Relaxed surfaces of HfNbC2 (R-3m)

Miller indices refer to the conventional cell with roughly a = 3.2 Å, c = 15.8 Å. A slab's termination, or an adsorbate's site, needn't be the most stable one. Unless it was free, the lattice is the bulk crystal's, which may come from another functional.

A (10-14) slab (14 C, 7 Hf and 7 Nb atoms), relaxed in r2SCAN:
28
Lattice="3.2175 0 0 0 6.4481 0 0 0 28.7073" pbc="T T F"
C 0 3.294 7.493
C 0 6.431 7.514
Hf 1.609 1.632 7.581
Nb 1.609 4.865 7.678
Nb 0 0.041 9.829
C 1.609 1.604 9.78
Hf 0 3.218 9.83
C 1.609 4.873 9.752
C 0 0.033 12.066
Nb 1.609 1.614 12.056
C 0 3.203 12.109
Hf 1.609 4.845 12.067
C 1.609 1.646 14.333
Hf 0 0 14.354
Nb 0 3.224 14.354
C 1.609 4.803 14.374
Hf 1.609 1.603 16.64
C 0 3.246 16.598
C 0 6.415 16.641
Nb 1.609 4.834 16.651
Hf 0 3.23 18.877
C 1.609 4.844 18.927
Nb 0 6.407 18.879
C 1.609 1.575 18.955
Nb 1.609 1.583 21.029
Hf 1.609 4.816 21.126
C 0 0.017 21.193
C 0 3.154 21.214
